Relaxed crystal structures

CaNi2Si (P63/mmc), relaxed in PBE:
{"group": "P6_3/mmc", "cell": {"a": 3.99, "c": 9.918}, "sites": [["Ca", "2c", "1/3", "2/3", 0.25], ["Ni", "4f", "1/3", "2/3", 0.5402], ["Si", "2a", 0, 0, 0]]}

TaW2Ni (P4/nmm), relaxed in PBE:
{"group": "P4/nmm", "origin": 2, "cell": {"a": 3.191, "c": 12.032}, "sites": [["Ni", "2c", 0.25, 0.25, 0.0565], ["Ta", "2c", 0.25, 0.25, 0.8367], ["W", "2c", 0.25, 0.25, 0.3036], ["W", "2c", 0.25, 0.25, 0.568]]}

Ta2NiOs (P4/nmm), relaxed in PBE:
{"group": "P4/nmm", "origin": 2, "cell": {"a": 3.171, "c": 12.201}, "sites": [["Ni", "2c", 0.25, 0.25, 0.0519], ["Ta", "2c", 0.25, 0.25, 0.8413], ["Os", "2c", 0.25, 0.25, 0.2938], ["Ta", "2c", 0.25, 0.25, 0.574]]}

Ta3W2Ni2Os (P4mm), relaxed in PBE:
{"group": "P4mm", "cell": {"a": 3.192, "c": 12.036}, "sites": [["Ni", "1a", 0, 0, 0], ["Ni", "1b", 0.5, 0.5, 0.1104], ["Ta", "1a", 0, 0, 0.2139], ["Os", "1b", 0.5, 0.5, 0.3501], ["Ta", "1a", 0, 0, 0.4835], ["W", "1b", 0.5, 0.5, 0.6222], ["W", "1a", 0, 0, 0.7501], ["Ta", "1b", 0.5, 0.5, 0.892]]}

Ta4WNi2Os (Pmma), relaxed in PBE:
{"group": "Pmma", "cell": {"a": 4.536, "b": 4.534, "c": 12.095}, "sites": [["Ni", "2e", 0.25, 0, 0.0557], ["Ni", "2f", 0.25, 0.5, 0.9453], ["Ta", "2e", 0.25, 0, 0.8391], ["Ta", "2f", 0.25, 0.5, 0.1619], ["Os", "2e", 0.25, 0, 0.2958], ["W", "2f", 0.25, 0.5, 0.7042], ["Ta", "2e", 0.25, 0, 0.5737], ["Ta", "2f", 0.25, 0.5, 0.4274]]}

Ta4WNi2Os (P4mm), relaxed in PBE:
{"group": "P4mm", "cell": {"a": 3.208, "c": 12.104}, "sites": [["Ni", "1a", 0, 0, 0.055], ["Ta", "1b", 0.5, 0.5, 0.1566], ["Os", "1a", 0, 0, 0.2904], ["Ta", "1b", 0.5, 0.5, 0.4234], ["Ta", "1a", 0, 0, 0.5673], ["W", "1b", 0.5, 0.5, 0.6983], ["Ta", "1a", 0, 0, 0.8351], ["Ni", "1b", 0.5, 0.5, 0.9452]]}

Ta3W2Ni2Os (Pmma), relaxed in PBE:
{"group": "Pmma", "cell": {"a": 4.525, "b": 4.504, "c": 12.017}, "sites": [["Ni", "2e", 0.25, 0, 0.0548], ["Ni", "2f", 0.25, 0.5, 0.9441], ["Ta", "2e", 0.25, 0, 0.8383], ["Ta", "2f", 0.25, 0.5, 0.1615], ["Os", "2e", 0.25, 0, 0.2968], ["W", "2f", 0.25, 0.5, 0.6987], ["W", "2e", 0.25, 0, 0.5682], ["Ta", "2f", 0.25, 0.5, 0.4282]]}
